Relaxed structures from a DFT study of an interstitial O2 molecule in amorphous In-Ga oxide (In:Ga = 1:1)

They can include metastable forms and reference structures, such as a clean host or a free molecule. Learned potentials proposed many of the starting structures, and made any amorphous part.

A periodic cell (Ga36In36O110, net moment 2 μB), relaxed in r2SCAN:
182
Lattice="13.1988 0 0 0 13.1988 0 0 0 13.1988" pbc="T T T"
O 6.344 3.52 0.107
Ga 7.452 12.246 0.109
In 12.347 9.642 0.194
In 4.835 10.047 0.247
O 2.886 0.59 0.289
In 7 7.563 0.256
O 0.609 3.802 0.372
Ga 10.475 12.963 0.371
Ga 6.085 1.676 0.516
Ga 5.08 4.768 0.535
O 2.405 1.657 0.603
O 9.014 6.915 0.623
O 2.305 6.143 0.651
O 3 9.012 0.699
O 11.768 11.702 0.829
O 1.437 11.799 1.011
O 12.899 1.133 1.275
In 8.934 2.9 1.272
O 10.958 3.484 1.265
In 12.411 4.983 1.275
O 6.544 9.259 1.365
O 5.837 6.156 1.53
O 9.823 0.947 1.626
O 3.989 11.213 1.674
Ga 13.126 12.553 1.712
O 4.871 0.965 1.76
O 0.516 9.375 1.804
O 3.934 4.054 1.868
O 11.985 6.873 1.867
Ga 10.196 7.491 1.896
O 10.697 9.257 1.856
Ga 2.284 10.287 1.889
O 7.123 12.203 1.914
O 7.258 1.982 2.144
Ga 11.866 2.267 2.309
Ga 4.052 2.341 2.635
In 2.863 5.884 2.633
O 8.318 4.252 2.883
Ga 13.148 7.983 2.88
In 5.252 12.242 2.907
O 12.976 3.679 3.013
Ga 6.939 9.329 3.117
In 8.365 0.298 3.172
O 2.438 1.797 3.356
Ga 5.878 6.318 3.402
O 1.098 6.704 3.495
O 12.966 12.312 3.5
O 9.815 6.879 3.589
O 4.217 7.12 3.619
In 10.645 10.294 3.642
Ga 6.951 3.13 3.684
O 2.402 10.137 3.747
O 9.979 12.262 3.733
Ga 1.293 3.177 3.846
O 7.053 7.632 3.846
O 11.357 1.603 3.878
O 5.633 10.222 4.039
O 5.178 2.535 4.089
Ga 9.339 5.167 4.06
O 8.558 9.765 4.127
O 2.514 4.51 4.235
O 12.465 9.008 4.27
O 6.138 4.857 4.548
Ga 11.494 13.029 4.488
O 8.068 1.937 4.638
O 7.024 12.54 4.634
O 4.266 12.909 4.628
In 3.991 8.988 4.717
In 0.658 10.802 4.697
O 10.542 4.261 5.083
In 2.533 0.757 5.227
In 8.736 7.84 5.209
O 0.819 2.291 5.444
In 4.273 3.794 5.503
In 1.398 6.208 5.54
O 11.643 11.07 5.479
In 11.935 2.687 5.588
O 8.487 5.822 5.706
In 7.578 10.815 5.739
O 2.542 7.992 5.81
Ga 5.652 13.048 5.797
O 1.376 12.44 5.883
O 11.555 0.543 6.17
O 0.004 4.673 6.295
Ga 7.761 1.888 6.443
Ga 6.877 5.253 6.519
O 10.261 8.332 6.52
In 12.158 9.048 6.477
O 3.255 2.192 6.607
O 4.951 9.549 6.647
O 5.999 1.374 6.718
O 2.897 5.06 6.698
O 5.496 6.754 6.652
O 0.818 10.083 6.722
Ga 9.727 4.368 6.756
O 7.653 8.892 6.837
O 8.064 3.617 6.904
O 0.212 7.388 7.042
In 1.553 3.378 7.249
O 5.471 4.212 7.156
O 9.09 11.317 7.208
O 6.31 11.816 7.174
In 11.079 12.114 7.322
O 10.987 3.073 7.419
Ga 1.913 8.691 7.433
O 3.728 12.587 7.397
Ga 6.014 8.292 7.496
Ga 1.865 11.68 7.48
O 8.761 0.908 7.628
Ga 4.068 6.082 7.689
Ga 4.679 10.985 7.831
In 12.35 5.765 7.95
O 10.272 5.559 8.056
O 2.928 10.247 8.142
In 9.398 9.35 8.196
In 4.509 1.202 8.253
O 11.496 10.2 8.266
Ga 10.21 1.789 8.44
O 7.263 5.603 8.435
O 2.951 7.407 8.4
In 7.843 12.424 8.679
O 0.972 4.821 8.8
O 11.293 0.358 8.923
O 1.053 2.129 8.954
Ga 5.877 4.233 9.009
O 0.93 12.126 9.027
Ga 8.847 6.136 9.119
O 4.448 2.987 9.224
O 5.893 8.197 9.327
O 4.578 5.548 9.411
O 1.106 9.009 9.407
O 6.256 0.382 9.622
O 9.362 7.814 9.607
In 1.49 6.854 9.742
O 8.254 10.509 9.698
O 4.968 10.821 9.722
Ga 1.478 0.537 9.816
O 12.51 6.798 9.826
In 12.825 10.45 9.912
O 3.325 0.596 10.002
O 9.553 2.553 9.972
Ga 0.757 3.618 10.172
In 2.93 9.802 10.253
O 8.885 13.072 10.424
O 6.773 3.453 10.46
Ga 10.722 13.182 10.63
In 6.596 9.655 10.669
In 7.757 1.592 10.815
In 4.923 6.944 10.833
O 11.187 11.416 10.803
O 8.965 5.457 10.879
O 12.366 3.156 10.987
In 4.843 12.639 11.022
In 3.958 2.67 11.16
O 2.913 7.797 11.21
In 10.464 3.899 11.315
O 1.093 5.486 11.35
O 1.903 2.953 11.487
In 9.537 10.358 11.495
O 0.882 0.242 11.581
Ga 12.698 6.509 11.632
In 9.685 7.27 11.793
O 0.498 10.451 11.839
O 3.215 11.276 11.758
Ga 7.419 4.469 11.862
O 8.119 8.806 11.965
O 10.99 8.885 11.984
O 6.403 5.999 12.088
O 5.409 8.558 12.102
O 11.157 0.849 12.197
O 4.992 1.243 12.173
O 3.898 4.561 12.278
O 6.167 11.366 12.259
O 11.306 5.641 12.411
Ga 1.534 11.861 12.35
In 13.157 1.934 12.535
O 8.822 3.401 12.491
Ga 2.053 4.591 12.701
O 0.274 7.814 12.655
O 7.502 0.84 12.814
Ga 2.082 7.767 12.952
O 9.179 11.718 13.039

A periodic cell (Ga36In36O110, net moment 2 μB), relaxed in HSE06:
182
Lattice="13.1988 0 0 0 13.1988 0 0 0 13.1988" pbc="T T T"
O 6.305 3.514 0.09
Ga 7.423 12.255 0.091
In 12.349 9.636 0.187
O 0.571 3.797 0.33
In 7.008 7.549 0.257
In 4.861 10.015 0.275
O 2.808 0.612 0.375
Ga 10.445 12.941 0.366
Ga 6.062 1.679 0.513
O 2.431 1.713 0.63
Ga 5.058 4.758 0.56
O 9.018 6.931 0.629
O 2.294 6.135 0.662
O 3.007 9.006 0.683
O 11.737 11.686 0.824
O 1.401 11.773 0.977
O 12.91 1.117 1.248
In 12.391 4.984 1.232
In 8.969 2.875 1.309
O 10.988 3.453 1.296
O 6.556 9.232 1.373
O 5.854 6.141 1.533
O 9.752 0.895 1.61
O 3.962 11.228 1.617
Ga 13.103 12.534 1.689
O 4.864 0.995 1.781
O 0.512 9.348 1.78
O 3.932 4.072 1.908
O 11.983 6.849 1.887
Ga 10.199 7.485 1.909
O 10.703 9.244 1.887
Ga 2.27 10.279 1.857
O 7.07 12.219 1.894
O 7.254 2 2.137
Ga 11.983 2.298 2.321
In 2.849 5.892 2.646
Ga 4.063 2.362 2.675
O 8.361 4.219 2.922
Ga 13.145 7.981 2.882
In 5.201 12.236 2.879
O 13.052 3.707 2.985
Ga 6.913 9.331 3.138
In 8.325 0.271 3.158
O 2.453 1.829 3.414
Ga 5.878 6.321 3.407
O 1.111 6.729 3.518
O 12.94 12.282 3.474
O 9.801 6.871 3.596
O 4.216 7.122 3.603
In 10.638 10.294 3.644
Ga 6.968 3.123 3.692
O 2.385 10.14 3.716
O 9.957 12.253 3.731
O 11.418 1.594 3.85
Ga 1.313 3.21 3.908
O 7.037 7.643 3.871
O 5.548 10.218 3.955
O 5.189 2.572 4.116
Ga 9.364 5.159 4.09
O 8.541 9.766 4.137
O 2.533 4.541 4.27
O 12.474 9.025 4.262
Ga 11.479 13.017 4.458
O 8.046 1.89 4.635
O 6.16 4.873 4.558
O 7.038 12.49 4.645
O 4.287 12.928 4.615
In 3.968 8.992 4.693
In 0.663 10.815 4.681
O 10.572 4.245 5.101
In 8.732 7.839 5.211
In 2.569 0.77 5.251
O 0.8 2.323 5.483
In 4.29 3.814 5.531
O 11.631 11.071 5.469
In 11.914 2.629 5.609
In 1.419 6.227 5.554
O 8.513 5.829 5.723
O 2.556 8 5.817
In 7.664 10.837 5.771
Ga 5.665 13.01 5.797
O 1.405 12.449 5.856
O 11.529 0.522 6.143
O 0.039 4.73 6.315
Ga 7.752 1.878 6.442
Ga 6.9 5.246 6.526
O 10.26 8.371 6.501
In 12.162 9.066 6.453
O 3.251 2.213 6.62
O 4.954 9.548 6.628
O 6.001 1.337 6.721
O 2.921 5.068 6.724
O 5.518 6.745 6.688
O 0.825 10.1 6.696
Ga 9.754 4.356 6.768
O 7.668 8.908 6.839
O 8.09 3.608 6.863
O 0.217 7.431 7.041
O 5.508 4.192 7.165
O 9.116 11.325 7.245
O 6.333 11.791 7.179
In 1.55 3.41 7.259
In 11.094 12.111 7.319
O 10.974 3.034 7.426
Ga 1.905 8.701 7.43
O 3.754 12.589 7.373
Ga 6.024 8.309 7.483
Ga 1.87 11.684 7.459
O 8.731 0.911 7.651
Ga 4.079 6.1 7.711
Ga 4.685 10.979 7.818
In 12.379 5.806 7.951
O 10.312 5.548 8.059
O 2.928 10.256 8.122
In 4.519 1.207 8.25
In 9.417 9.349 8.203
O 11.518 10.204 8.244
O 7.305 5.577 8.437
O 2.942 7.411 8.403
Ga 10.182 1.778 8.466
In 7.834 12.413 8.693
O 0.967 4.83 8.818
O 11.268 0.343 8.919
O 1.042 2.142 8.943
Ga 5.901 4.237 9.02
O 0.922 12.147 8.99
Ga 8.881 6.131 9.117
O 4.499 2.97 9.254
O 5.898 8.213 9.318
O 4.608 5.555 9.419
O 1.124 9.032 9.409
O 6.242 0.362 9.632
O 9.389 7.812 9.594
O 8.249 10.499 9.705
O 4.959 10.814 9.713
Ga 1.476 0.548 9.793
O 12.539 6.823 9.824
In 1.503 6.871 9.757
In 12.832 10.465 9.885
O 3.32 0.598 9.967
O 9.543 2.538 10.006
Ga 0.738 3.614 10.168
In 2.952 9.799 10.227
O 8.867 13.076 10.413
O 6.816 3.457 10.464
Ga 10.7 13.146 10.623
In 6.59 9.662 10.668
In 7.726 1.575 10.794
In 4.954 6.959 10.823
O 11.147 11.376 10.754
O 8.993 5.465 10.876
O 12.344 3.163 10.986
In 4.811 12.637 11.021
In 3.94 2.666 11.166
O 2.935 7.802 11.203
In 10.444 3.902 11.324
O 1.098 5.508 11.353
O 1.893 2.96 11.468
In 9.527 10.329 11.504
O 0.882 0.258 11.559
Ga 12.704 6.522 11.626
O 3.164 11.291 11.695
In 9.676 7.262 11.803
O 0.43 10.48 11.823
Ga 7.408 4.456 11.895
O 8.111 8.786 11.948
O 10.964 8.868 12.03
O 6.417 6.006 12.079
O 5.42 8.56 12.101
O 11.152 0.803 12.188
O 4.936 1.225 12.184
O 3.878 4.532 12.309
O 6.135 11.359 12.258
Ga 1.503 11.859 12.318
O 11.323 5.644 12.408
In 13.12 1.92 12.508
O 8.84 3.471 12.562
O 0.289 7.826 12.636
Ga 2.033 4.588 12.696
O 7.458 0.843 12.785
Ga 2.093 7.753 12.945
O 9.143 11.712 13.01

A periodic cell (Ga36In36O110, charge -1, net moment 1 μB), relaxed in r2SCAN:
182
Lattice="13.1988 0 0 0 13.1988 0 0 0 13.1988" pbc="T T T"
O 6.382 3.508 0.104
Ga 7.494 12.252 0.117
In 7.074 7.596 0.236
In 12.391 9.665 0.172
In 4.872 10.042 0.245
O 0.508 3.894 0.299
Ga 10.548 13.004 0.373
O 2.108 1.509 0.536
Ga 6.059 1.65 0.508
Ga 5.173 4.823 0.551
O 9.076 6.931 0.592
O 2.32 6.127 0.671
O 3.02 9.012 0.69
O 2.825 2.587 0.765
O 11.832 11.718 0.817
O 1.523 11.866 1.023
In 8.85 2.942 1.246
O 12.783 1.135 1.28
O 10.838 3.591 1.394
In 12.382 4.983 1.353
O 6.605 9.288 1.361
O 5.964 6.227 1.504
O 9.867 1.011 1.62
O 4.053 11.165 1.714
Ga 13.185 12.588 1.713
O 4.864 0.93 1.751
O 0.544 9.417 1.798
O 12.017 6.907 1.865
Ga 10.226 7.507 1.89
O 10.719 9.274 1.852
Ga 2.325 10.302 1.885
O 7.169 12.211 1.923
O 7.249 1.95 2.14
O 4.2 4.254 2.058
Ga 11.709 2.239 2.295
Ga 3.976 2.37 2.492
In 2.895 5.908 2.654
O 8.216 4.272 2.871
Ga 13.182 8.017 2.868
In 5.282 12.296 2.892
O 12.933 3.627 3.006
Ga 6.966 9.317 3.12
In 8.397 0.316 3.179
O 2.432 1.802 3.375
Ga 5.906 6.303 3.378
O 1.118 6.734 3.493
O 13.003 12.328 3.501
O 9.817 6.854 3.564
O 4.264 7.152 3.602
In 10.662 10.3 3.639
Ga 6.879 3.104 3.665
O 2.428 10.126 3.746
O 10.014 12.272 3.704
Ga 1.262 3.157 3.834
O 11.313 1.593 3.908
O 7.074 7.623 3.859
O 5.116 2.51 4.03
Ga 9.303 5.145 4.022
O 8.591 9.754 4.13
O 5.701 10.219 4.091
O 2.463 4.513 4.225
O 12.489 9.024 4.265
Ga 11.523 13.024 4.499
O 8.046 1.958 4.627
O 6.112 4.854 4.568
O 7.059 12.555 4.65
O 4.284 12.866 4.639
In 4.027 8.99 4.725
In 0.69 10.811 4.689
O 10.515 4.25 5.045
In 2.568 0.76 5.208
In 8.762 7.826 5.203
O 0.81 2.292 5.453
In 4.262 3.784 5.457
In 1.401 6.21 5.535
O 11.663 11.079 5.474
In 11.934 2.701 5.571
O 8.482 5.81 5.69
In 7.56 10.791 5.727
O 2.565 7.99 5.809
Ga 5.666 13.033 5.805
O 1.41 12.443 5.874
O 11.583 0.536 6.183
O 13.192 4.688 6.288
Ga 7.76 1.89 6.434
Ga 6.863 5.244 6.502
O 10.287 8.336 6.507
In 12.184 9.059 6.473
O 3.264 2.189 6.606
O 6.002 1.368 6.719
Ga 9.719 4.379 6.726
O 2.9 5.054 6.678
O 5.501 6.752 6.654
O 4.969 9.538 6.67
O 0.849 10.083 6.714
O 7.671 8.873 6.84
O 8.06 3.616 6.908
O 0.226 7.395 7.045
In 1.553 3.375 7.232
O 5.451 4.208 7.15
O 9.102 11.309 7.195
O 6.33 11.807 7.182
In 11.093 12.11 7.326
O 10.98 3.083 7.393
Ga 1.937 8.687 7.435
O 3.755 12.575 7.391
Ga 6.034 8.275 7.511
Ga 1.896 11.68 7.471
O 8.772 0.908 7.611
Ga 4.077 6.061 7.682
Ga 4.7 10.978 7.848
O 10.279 5.572 8.021
In 12.361 5.771 7.957
In 9.417 9.349 8.186
O 2.945 10.243 8.162
In 4.512 1.207 8.255
O 11.519 10.199 8.267
Ga 10.226 1.79 8.416
O 7.271 5.6 8.424
O 2.961 7.391 8.393
In 7.867 12.425 8.675
O 0.985 4.819 8.787
O 11.31 0.367 8.911
O 1.08 2.124 8.938
Ga 5.885 4.225 8.999
O 0.939 12.126 9
Ga 8.86 6.126 9.104
O 4.467 2.978 9.253
O 5.921 8.183 9.341
O 4.594 5.546 9.409
O 1.119 9.004 9.412
O 6.29 0.385 9.631
O 9.386 7.805 9.588
In 1.512 6.852 9.75
O 8.284 10.513 9.695
O 4.997 10.816 9.731
Ga 1.506 0.531 9.796
O 12.53 6.765 9.851
In 12.858 10.466 9.917
O 3.35 0.559 9.973
O 9.586 2.557 9.954
Ga 0.786 3.616 10.158
In 2.935 9.807 10.277
O 6.797 3.448 10.445
O 8.923 13.071 10.418
Ga 10.765 0.012 10.631
In 6.627 9.652 10.668
In 7.801 1.595 10.814
O 11.229 11.44 10.799
O 9.009 5.448 10.857
In 4.943 6.922 10.854
O 12.42 3.123 10.99
In 4.873 12.642 11.026
In 4.008 2.707 11.211
O 2.948 7.807 11.215
In 10.525 3.875 11.312
O 1.956 2.997 11.449
O 1.17 5.499 11.361
O 0.919 0.222 11.55
In 9.57 10.396 11.496
Ga 12.76 6.455 11.663
Ga 7.47 4.479 11.82
In 9.755 7.277 11.76
O 0.573 10.47 11.835
O 3.274 11.273 11.783
O 8.172 8.822 11.947
O 11.026 8.924 11.966
O 6.467 6.005 12.074
O 5.454 8.55 12.11
O 11.192 0.88 12.187
O 4.942 1.211 12.203
O 3.968 4.625 12.299
O 6.214 11.363 12.263
O 8.85 3.378 12.449
O 11.312 5.648 12.395
Ga 1.601 11.893 12.366
In 0.124 1.943 12.579
O 0.301 7.817 12.649
Ga 2.097 4.54 12.749
O 7.495 0.842 12.804
Ga 2.11 7.744 12.957
O 9.233 11.756 13.05

A periodic cell (Ga36In36O110, charge -1, net moment 1 μB), relaxed in HSE06:
182
Lattice="13.1988 0 0 0 13.1988 0 0 0 13.1988" pbc="T T T"
O 6.328 3.502 0.073
Ga 7.461 12.256 0.099
In 7.079 7.579 0.244
In 12.389 9.663 0.165
O 0.488 3.888 0.271
In 4.895 10.007 0.271
Ga 10.509 12.983 0.37
O 2.095 1.523 0.549
Ga 6.038 1.657 0.502
Ga 5.149 4.819 0.565
O 9.079 6.943 0.606
O 2.305 6.128 0.681
O 3.023 9.008 0.676
O 2.789 2.587 0.789
O 11.791 11.699 0.819
O 1.481 11.854 0.99
O 12.768 1.118 1.253
In 8.909 2.892 1.295
In 12.362 5.002 1.282
O 10.889 3.55 1.411
O 6.609 9.258 1.373
O 5.977 6.207 1.513
O 9.769 0.93 1.61
O 4.01 11.196 1.633
Ga 13.15 12.569 1.691
O 4.848 0.959 1.76
O 0.535 9.398 1.774
Ga 2.305 10.302 1.849
O 12.011 6.891 1.889
Ga 10.223 7.504 1.912
O 10.714 9.264 1.891
O 7.104 12.219 1.902
O 7.236 1.969 2.123
O 4.169 4.267 2.062
Ga 11.876 2.305 2.328
Ga 3.967 2.391 2.511
In 2.882 5.921 2.661
O 8.272 4.228 2.91
Ga 13.179 8.018 2.871
In 5.216 12.284 2.855
O 13.022 3.685 2.975
Ga 6.932 9.326 3.144
In 8.347 0.279 3.163
O 2.436 1.84 3.426
Ga 5.904 6.312 3.388
O 1.135 6.767 3.516
O 12.968 12.3 3.477
O 9.8 6.845 3.577
O 4.26 7.156 3.589
In 10.655 10.303 3.648
Ga 6.89 3.095 3.663
O 2.409 10.14 3.71
O 9.982 12.261 3.728
O 11.383 1.594 3.88
Ga 1.285 3.204 3.902
O 7.054 7.64 3.888
O 5.115 2.555 4.035
O 5.594 10.226 3.988
Ga 9.328 5.133 4.058
O 8.571 9.757 4.145
O 2.489 4.553 4.261
O 12.499 9.045 4.258
Ga 11.502 13.018 4.47
O 8.016 1.905 4.619
O 6.134 4.87 4.574
O 4.306 12.893 4.618
In 4.001 9 4.696
In 0.693 10.828 4.672
O 7.076 12.5 4.67
O 10.547 4.231 5.072
In 2.607 0.776 5.224
In 8.757 7.826 5.208
O 0.79 2.334 5.493
In 4.284 3.804 5.479
In 1.426 6.233 5.548
O 11.655 11.08 5.472
In 11.912 2.637 5.611
O 8.509 5.816 5.71
O 2.58 8.002 5.814
In 7.676 10.823 5.771
O 1.44 12.458 5.845
Ga 5.674 12.985 5.808
O 11.557 0.518 6.157
O 0.033 4.748 6.311
Ga 7.749 1.875 6.429
Ga 6.888 5.233 6.51
O 10.288 8.373 6.49
In 12.19 9.077 6.45
O 3.261 2.211 6.615
O 4.976 9.535 6.647
O 6.002 1.327 6.716
Ga 9.745 4.366 6.746
O 2.928 5.064 6.705
O 5.531 6.74 6.692
O 0.861 10.103 6.686
O 7.692 8.893 6.848
O 8.085 3.603 6.865
O 0.235 7.441 7.044
In 1.558 3.411 7.246
O 5.489 4.185 7.157
O 9.14 11.316 7.244
O 6.361 11.776 7.191
In 11.119 12.108 7.329
O 10.967 3.045 7.414
Ga 1.932 8.699 7.43
Ga 1.905 11.684 7.444
O 3.794 12.573 7.353
Ga 6.048 8.293 7.497
O 8.741 0.91 7.635
Ga 4.092 6.079 7.703
Ga 4.712 10.968 7.832
O 10.319 5.56 8.029
In 12.391 5.815 7.957
O 2.949 10.255 8.137
In 4.524 1.211 8.249
In 9.443 9.342 8.201
O 11.547 10.198 8.248
O 7.316 5.567 8.429
O 2.955 7.397 8.395
Ga 10.191 1.776 8.451
In 7.861 12.411 8.693
O 0.98 4.829 8.81
O 11.285 0.351 8.911
O 1.072 2.142 8.931
Ga 5.912 4.226 9.008
O 0.93 12.148 8.956
Ga 8.896 6.113 9.113
O 4.518 2.96 9.282
O 5.926 8.194 9.332
O 4.626 5.55 9.415
O 1.145 9.029 9.416
O 6.276 0.36 9.638
O 9.413 7.797 9.585
O 8.281 10.496 9.705
O 4.99 10.802 9.72
Ga 1.504 0.542 9.769
O 12.561 6.799 9.844
In 1.529 6.868 9.764
O 3.344 0.548 9.925
In 12.872 10.483 9.892
O 9.571 2.541 9.995
Ga 0.768 3.614 10.161
In 2.971 9.8 10.245
O 8.905 13.075 10.406
O 6.839 3.45 10.451
Ga 10.743 13.169 10.629
In 6.621 9.653 10.669
O 11.188 11.393 10.749
In 7.765 1.573 10.795
In 4.973 6.931 10.846
O 9.037 5.446 10.866
O 12.404 3.127 11.003
In 4.838 12.639 11.021
In 4 2.721 11.221
O 2.971 7.811 11.206
In 10.508 3.865 11.335
O 1.952 3.006 11.44
O 1.172 5.521 11.366
O 0.918 0.239 11.522
In 9.559 10.36 11.509
Ga 12.764 6.478 11.65
O 3.221 11.285 11.716
In 9.741 7.262 11.778
O 0.5 10.504 11.827
Ga 7.459 4.459 11.861
O 8.16 8.795 11.936
O 10.996 8.899 12.02
O 6.479 6.008 12.071
O 5.462 8.547 12.109
O 11.18 0.828 12.18
O 4.899 1.203 12.197
O 3.948 4.622 12.312
O 6.178 11.353 12.259
Ga 1.572 11.895 12.334
O 11.336 5.65 12.397
O 8.866 3.44 12.532
In 0.121 1.935 12.565
O 0.314 7.83 12.633
Ga 2.082 4.545 12.748
O 7.449 0.838 12.773
Ga 2.119 7.735 12.947
O 9.191 11.742 13.021

A periodic cell (Ga36In36O110, charge -2), relaxed in r2SCAN:
182
Lattice="13.1988 0 0 0 13.1988 0 0 0 13.1988" pbc="T T T"
In 7.173 7.718 0.086
Ga 7.493 12.271 0.108
O 0.151 4.04 0.151
In 12.357 9.668 0.181
In 4.87 10.063 0.2
Ga 10.554 13.009 0.336
O 9.17 7.051 0.425
Ga 6.053 1.656 0.484
Ga 5.269 4.946 0.6
O 2.998 9.078 0.606
O 2.102 6.255 0.74
O 11.862 11.774 0.811
O 3.49 2.763 1.08
O 1.568 11.908 1.058
In 8.84 3.036 1.228
O 12.886 1.212 1.29
O 6.17 6.423 1.33
O 6.665 9.375 1.299
O 2.399 3.684 1.439
O 9.94 1.071 1.587
O 5.012 0.629 1.686
O 10.784 3.69 1.677
In 12.494 4.928 1.748
Ga 0.019 12.634 1.724
O 12.04 6.9 1.809
Ga 10.255 7.494 1.802
O 10.758 9.278 1.774
O 0.57 9.369 1.774
O 4.1 11.075 1.772
Ga 2.349 10.297 1.888
O 7.307 12.19 1.925
O 7.236 1.999 2.07
Ga 11.597 2.142 2.292
O 4.737 4.755 2.38
Ga 3.997 1.811 2.604
In 2.883 5.754 2.623
O 8.113 4.339 2.816
Ga 0.025 7.961 2.844
In 5.435 12.096 2.953
Ga 6.938 9.175 3.06
In 8.401 0.346 3.179
O 12.964 3.46 3.17
Ga 5.795 6.179 3.215
O 2.383 1.459 3.411
O 1.001 6.523 3.462
O 9.785 6.852 3.463
O 4.201 7.175 3.525
O 12.986 12.3 3.495
Ga 6.809 3.141 3.617
In 10.639 10.262 3.601
O 2.404 10.095 3.749
O 9.993 12.245 3.696
Ga 1.405 2.974 3.765
O 6.985 7.505 3.828
O 11.265 1.529 3.939
Ga 9.29 5.135 3.937
O 5.076 2.452 3.973
O 8.582 9.677 4.055
O 5.751 10.139 4.092
O 2.506 4.38 4.246
O 12.495 8.955 4.23
O 4.313 12.9 4.527
Ga 11.508 12.967 4.526
O 8.028 1.991 4.554
O 6.124 4.773 4.659
In 4.008 8.917 4.696
In 0.65 10.753 4.663
O 7.02 12.56 4.65
O 10.544 4.267 4.938
In 8.681 7.769 5.135
In 2.615 0.63 5.377
In 4.274 3.756 5.44
O 11.653 11.002 5.441
O 0.892 2.224 5.481
In 12.028 2.741 5.471
In 1.382 6.122 5.519
O 8.499 5.764 5.645
In 7.589 10.785 5.646
O 2.479 7.951 5.749
O 1.384 12.332 5.946
Ga 5.574 12.991 5.876
O 11.663 0.454 6.2
O 13.194 4.615 6.311
Ga 7.757 1.887 6.369
O 10.212 8.303 6.424
In 12.116 8.948 6.436
Ga 6.848 5.174 6.479
Ga 9.741 4.379 6.623
O 5.454 6.722 6.627
O 6.037 1.36 6.714
O 3.307 2.184 6.651
O 2.89 5.04 6.677
O 4.847 9.503 6.657
O 0.739 9.98 6.712
O 7.614 8.857 6.764
O 8.092 3.597 6.879
O 0.197 7.326 7.028
O 9.143 11.299 7.118
O 5.421 4.145 7.198
O 6.394 11.692 7.173
O 4.031 12.688 7.158
O 10.986 3.06 7.271
In 1.578 3.333 7.263
Ga 1.907 8.636 7.388
In 11.142 12.055 7.359
O 8.784 0.899 7.54
Ga 5.98 8.266 7.457
Ga 1.526 11.519 7.558
Ga 4.055 6.054 7.677
Ga 4.647 11.007 7.782
O 10.298 5.528 7.971
In 12.389 5.698 7.995
In 9.359 9.344 8.093
O 2.861 10.346 8.113
In 4.553 1.262 8.303
Ga 10.232 1.798 8.319
O 11.477 10.113 8.277
O 7.235 5.606 8.357
O 2.951 7.42 8.373
In 7.867 12.437 8.591
O 1.052 4.802 8.808
O 11.314 0.403 8.861
O 1.193 2.141 9.043
Ga 5.824 4.213 9.024
Ga 8.84 6.106 8.998
O 0.755 12.121 9.084
O 5.887 8.175 9.288
O 4.548 5.552 9.412
O 1.099 9.024 9.421
O 4.425 2.956 9.456
O 9.384 7.79 9.468
O 6.299 0.389 9.609
O 8.249 10.533 9.591
O 4.937 10.812 9.679
O 3.329 0.295 9.784
Ga 1.506 0.488 9.825
O 12.572 6.744 9.844
In 1.526 6.87 9.766
O 9.633 2.486 9.931
In 12.657 10.194 10.095
Ga 0.91 3.65 10.249
In 2.914 9.857 10.246
O 6.863 3.452 10.38
O 8.92 13.045 10.387
Ga 10.758 0.119 10.575
In 6.596 9.674 10.564
O 8.995 5.447 10.732
In 7.792 1.58 10.769
O 11.225 11.555 10.768
O 12.428 3.149 10.864
In 4.913 6.928 10.867
In 4.85 12.663 11.002
In 10.524 3.938 11.193
O 2.93 7.846 11.202
O 1.217 5.47 11.363
In 9.533 10.531 11.376
In 4.082 2.934 11.491
O 1.009 0.314 11.647
In 9.832 7.349 11.579
O 1.964 3.004 11.693
Ga 7.51 4.534 11.731
Ga 12.786 6.356 11.686
O 11.114 9.078 11.711
O 8.223 8.909 11.809
O 3.262 11.285 11.791
O 6.552 6.081 11.914
O 0.542 10.498 11.9
O 5.472 8.608 12.041
O 11.197 0.93 12.175
O 4.906 1.22 12.189
O 11.192 5.735 12.185
O 6.213 11.405 12.231
O 8.887 3.462 12.437
O 3.946 4.868 12.419
Ga 1.596 11.908 12.391
In 13.182 2.016 12.537
O 0.249 7.851 12.535
O 7.5 0.862 12.768
Ga 1.983 4.595 12.948
Ga 2.044 7.809 12.941
O 9.242 11.789 13.02
O 6.301 3.532 13.174
